Relaxed structures: Im-3m Na(100) on Pm-3m TiIr3(110)

6 cells of Na(100) on 5 of TiIr3(110), with [02-1] along [1-1-2]; the film is strained by +2.6% and −3.2% in the plane and +0.8% along its normal. The learned potential PET-MAD placed the film on the substrate, for up to three pairs of terminations. DFT then relaxed up to 6 Å on each side of the interface, with the rest of the substrate held and the rest of the film rigid, and the same atoms of each slab alone.

The interface (Ir75Na36Ti25), relaxed in r2SCAN+rVV10:
136
Lattice="-7.6816 5.4317 0 -3.8408 -10.8634 0 0 0 38.4" pbc="T T F"
Ti -7.679 -8.146 7.42
Ti -3.838 -8.146 7.42
Ir -7.679 -5.435 7.37
Ir -3.838 -5.435 7.37
Ti -7.679 -2.714 7.42
Ti -3.838 -2.714 7.42
Ir -7.679 -0.003 7.37
Ir -3.838 -0.003 7.37
Ti -7.679 2.717 7.42
Ir -7.679 5.429 7.37
Ir -5.759 -6.79 8.549
Ir -9.6 -1.358 8.549
Ir -5.76 -1.358 8.549
Ir -1.919 -1.358 8.549
Ir -5.759 4.074 8.549
Ir -9.601 -4.078 8.551
Ir -5.76 -4.078 8.551
Ir -1.92 -4.078 8.551
Ir -5.761 1.354 8.551
Ir -1.92 1.354 8.551
Ir -3.84 -8.148 9.945
Ir -7.681 -2.717 9.945
Ir -3.84 -2.717 9.945
Ir -7.681 2.715 9.945
Ir -3.84 2.715 9.945
Ti -7.683 -5.43 9.971
Ti -3.843 -5.43 9.971
Ti -7.683 0.001 9.971
Ti -3.843 0.001 9.971
Ti -0.002 0.001 9.971
Ir -5.76 -9.504 11.31
Ir -5.761 -6.793 11.311
Ir -9.601 -4.072 11.31
Ir -5.76 -4.072 11.31
Ir -1.92 -4.072 11.31
Ir -9.602 -1.361 11.311
Ir -5.761 -1.361 11.311
Ir -1.92 -1.361 11.311
Ir -5.76 1.36 11.31
Ir -5.761 4.071 11.311
Ti -3.841 -8.148 12.669
Ir -7.682 -5.432 12.669
Ir -3.841 -5.432 12.669
Ti -7.682 -2.716 12.669
Ti -3.841 -2.716 12.669
Ir -7.682 0 12.669
Ir -3.841 0 12.669
Ir 0 0 12.669
Ti -7.682 2.716 12.669
Ti -3.841 2.716 12.669
Ir -5.761 -6.79 14.027
Ir -9.602 -4.074 14.027
Ir -5.761 -4.074 14.027
Ir -1.92 -4.074 14.027
Ir -9.602 -1.358 14.027
Ir -5.761 -1.358 14.027
Ir -1.92 -1.358 14.027
Ir -5.761 1.358 14.027
Ir -1.92 1.358 14.027
Ir -5.761 4.074 14.027
Ti -3.84 -10.86 15.391
Ir -3.841 -8.148 15.377
Ti -7.682 -5.432 15.394
Ti -3.841 -5.435 15.391
Ir -7.681 -2.717 15.374
Ir -3.84 -2.715 15.372
Ti -7.682 -0.001 15.388
Ti -3.841 0.001 15.388
Ir -7.683 2.715 15.373
Ir -3.842 2.717 15.374
Ir -5.757 -9.505 16.724
Ir -9.607 -6.783 16.722
Ir -5.765 -6.79 16.732
Ir -9.598 -4.073 16.732
Ir -5.756 -4.08 16.721
Ir -1.917 -4.079 16.728
Ir -9.606 -1.358 16.726
Ir -5.764 -1.354 16.723
Ir -1.923 -1.352 16.726
Ir -5.759 1.355 16.723
Ir -3.839 -10.847 18.133
Ti -3.84 -8.148 18.082
Ir -7.681 -5.431 18.145
Ir -3.842 -5.449 18.134
Ti -7.67 -2.718 18.065
Ti -3.836 -2.714 18.055
Ir -7.685 -0.007 18.121
Ir -3.837 0.008 18.119
Ti -7.685 2.714 18.059
Ti -3.854 2.719 18.067
Ir -5.779 -9.422 19.382
Ir -5.782 -6.885 19.399
Ir -9.577 -3.98 19.401
Ir -5.748 -4.015 19.364
Ir -1.955 -3.993 19.378
Ir -9.585 -1.441 19.386
Ir -5.726 -1.426 19.375
Ir -1.889 -1.439 19.375
Ir -5.792 1.427 19.374
Ir -5.772 4.018 19.366
Na -11.46 -5.257 21.141
Na -7.769 0.045 21.081
Na -3.747 -0.029 21.085
Na -3.906 -5.606 21.154
Na -7.666 -5.443 21.241
Na -7.171 -2.705 21.502
Na -3.761 -2.826 21.576
Na -4.454 2.711 21.577
Na -7.793 2.83 21.588
Na -5.45 -8.403 22.274
Na -9.947 -2.479 22.298
Na -5.757 -0.055 23.578
Na -2.411 -0.84 24.546
Na -9.04 0.726 24.519
Na -10.349 -4.825 24.725
Na -4.781 -6.3 24.831
Na -6.663 -3.097 24.848
Na -4.586 2.84 24.946
Na -5.65 -9.154 27.03
Na -7.57 -5.533 27.03
Na -3.73 -3.722 27.03
Na -9.491 -1.912 27.03
Na -5.65 -0.101 27.03
Na -7.57 3.52 27.03
Na -4.689 -6.436 29.107
Na -10.45 -4.625 29.107
Na -6.61 -2.815 29.107
Na -2.769 -1.004 29.107
Na -8.53 0.806 29.107
Na -4.689 2.617 29.107
Na -5.646 -9.154 31.278
Na -7.566 -5.532 31.278
Na -3.726 -3.722 31.278
Na -9.487 -1.911 31.278
Na -5.646 -0.101 31.278
Na -7.566 3.52 31.278

The strained slab of Im-3m Na(100) alone (Na36), relaxed in r2SCAN+rVV10:
36
Lattice="-7.6816 5.4317 0 -3.8408 -10.8634 0 0 0 24" pbc="T T F"
Na -4.695 -6.441 6.721
Na -10.463 -4.637 6.711
Na -6.617 -2.823 6.71
Na -2.774 -1.013 6.706
Na -8.536 0.801 6.707
Na -4.688 2.611 6.718
Na -5.654 -9.163 8.87
Na -7.583 -5.533 8.877
Na -3.737 -3.724 8.884
Na -9.498 -1.91 8.88
Na -5.658 -0.1 8.877
Na -7.574 3.512 8.88
Na -4.706 -6.451 10.953
Na -10.464 -4.634 10.954
Na -6.617 -2.822 10.953
Na -2.774 -1.002 10.958
Na -8.54 0.801 10.959
Na -4.69 2.611 10.954
Na -5.657 -9.158 13.046
Na -7.578 -5.537 13.046
Na -3.737 -3.726 13.046
Na -9.498 -1.915 13.046
Na -5.657 -0.105 13.046
Na -7.578 3.516 13.046
Na -4.697 -6.439 15.123
Na -10.458 -4.629 15.123
Na -6.617 -2.818 15.123
Na -2.776 -1.008 15.123
Na -8.538 0.803 15.123
Na -4.697 2.613 15.123
Na -5.653 -9.157 17.294
Na -7.574 -5.536 17.294
Na -3.733 -3.725 17.294
Na -9.494 -1.915 17.294
Na -5.653 -0.104 17.294
Na -7.574 3.517 17.294

The interface (Ir75Na36Ti25), relaxed in r2SCAN+rVV10:
136
Lattice="-7.6816 5.4317 0 -3.8408 -10.8634 0 0 0 38.4" pbc="T T F"
Ir -9.598 -6.746 7.143
Ir -5.757 -6.746 7.143
Ir -9.601 -4.11 7.141
Ir -5.761 -4.11 7.141
Ir -1.92 -4.11 7.141
Ir -9.598 -1.314 7.143
Ir -5.758 -1.314 7.143
Ir -1.917 -1.314 7.143
Ir -5.761 1.322 7.141
Ir -1.92 1.322 7.141
Ir -7.679 -8.144 8.37
Ir -3.839 -8.144 8.37
Ti -11.518 -5.424 8.383
Ti -7.678 -5.424 8.383
Ti -3.837 -5.424 8.383
Ir -7.679 -2.712 8.37
Ir -3.839 -2.712 8.37
Ti -7.678 0.007 8.383
Ti -3.837 0.007 8.383
Ir -7.679 2.719 8.37
Ir -9.603 -6.785 9.748
Ir -5.763 -6.785 9.748
Ir -9.6 -4.078 9.746
Ir -5.759 -4.078 9.746
Ir -1.919 -4.078 9.746
Ir -9.603 -1.353 9.748
Ir -5.763 -1.353 9.748
Ir -1.922 -1.353 9.748
Ir -5.759 1.353 9.746
Ir -1.919 1.353 9.746
Ti -7.681 -8.144 11.089
Ti -3.84 -8.144 11.089
Ir -11.521 -5.431 11.111
Ir -7.68 -5.431 11.111
Ir -3.839 -5.431 11.111
Ti -7.681 -2.712 11.089
Ti -3.841 -2.712 11.089
Ir -7.68 0 11.111
Ir -3.839 0 11.111
Ti -7.681 2.719 11.089
Ir -5.761 -6.79 12.456
Ir -9.602 -4.074 12.456
Ir -5.761 -4.074 12.456
Ir -1.92 -4.074 12.456
Ir -9.602 -1.358 12.456
Ir -5.761 -1.358 12.456
Ir -1.92 -1.358 12.456
Ir -5.761 1.358 12.456
Ir -1.92 1.358 12.456
Ir -5.761 4.074 12.456
Ir -3.841 -8.148 13.814
Ti -7.682 -5.432 13.814
Ti -3.841 -5.432 13.814
Ir -7.682 -2.716 13.814
Ir -3.841 -2.716 13.814
Ti -7.682 0 13.814
Ti -3.841 0 13.814
Ti 0 0 13.814
Ir -7.682 2.716 13.814
Ir -3.841 2.716 13.814
Ir -5.761 -9.502 15.176
Ir -5.758 -6.795 15.177
Ir -9.601 -4.07 15.175
Ir -5.76 -4.072 15.177
Ir -1.924 -4.069 15.176
Ir -9.602 -1.359 15.177
Ir -5.762 -1.362 15.175
Ir -1.921 -1.361 15.176
Ir -5.761 1.361 15.172
Ir -5.762 4.07 15.172
Ti -7.678 -8.144 16.462
Ti -3.841 -8.147 16.464
Ir -7.678 -5.436 16.521
Ir -3.841 -5.432 16.531
Ti -7.681 -2.716 16.462
Ti -3.841 -2.717 16.466
Ir -7.684 0.004 16.521
Ir -3.839 0 16.525
Ir -0.002 0.001 16.525
Ti -7.686 2.712 16.462
Ir -5.758 1.363 17.939
Ir -5.767 4.069 17.938
Ir -5.759 -9.49 17.965
Ir -5.754 -6.799 17.973
Ir -9.583 -4.069 17.95
Ir -5.776 -4.074 17.958
Ir -1.927 -4.065 17.972
Ir -9.584 -1.357 17.956
Ir -5.78 -1.363 17.953
Ir -1.922 -1.372 17.964
Ti -3.858 -10.841 19.002
Ti -7.7 -5.461 19.006
Ti -3.84 -5.433 19.016
Ti -7.664 0.028 19.006
Ti -3.823 -0.02 19.001
Ir -3.792 -8.153 19.151
Ir -7.681 -2.719 19.192
Ir -3.885 -2.708 19.155
Ir -7.663 2.725 19.163
Ir -3.864 2.709 19.16
Na -5.656 -7.767 21.179
Na -5.917 -4.432 21.233
Na -2.031 -3.213 21.177
Na -9.441 -1.063 21.216
Na -5.536 1.339 21.198
Na -5.981 4.058 21.196
Na -9.641 -3.843 21.481
Na -5.732 -1.634 21.465
Na -1.921 -0.089 21.739
Na -7.66 -7.148 23.549
Na -3.838 -5.504 23.529
Na -7.702 1.62 23.551
Na -4.682 -8.493 24.831
Na -3.011 -2.497 24.828
Na -4.624 0.62 24.788
Na -6.889 4.703 24.796
Na -6.785 -4.262 24.883
Na -8.554 -1.291 24.864
Na -7.678 -7.301 27.157
Na -3.837 -5.49 27.157
Na -9.598 -3.679 27.157
Na -5.757 -1.869 27.157
Na -1.917 -0.058 27.157
Na -7.678 1.752 27.157
Na -4.797 -8.203 29.234
Na -6.717 -4.582 29.234
Na -2.876 -2.772 29.234
Na -8.637 -0.961 29.234
Na -4.797 0.849 29.234
Na -6.717 4.471 29.234
Na -7.674 -7.3 31.405
Na -3.833 -5.489 31.405
Na -9.594 -3.679 31.405
Na -5.753 -1.868 31.405
Na -1.913 -0.058 31.405
Na -7.674 1.753 31.405
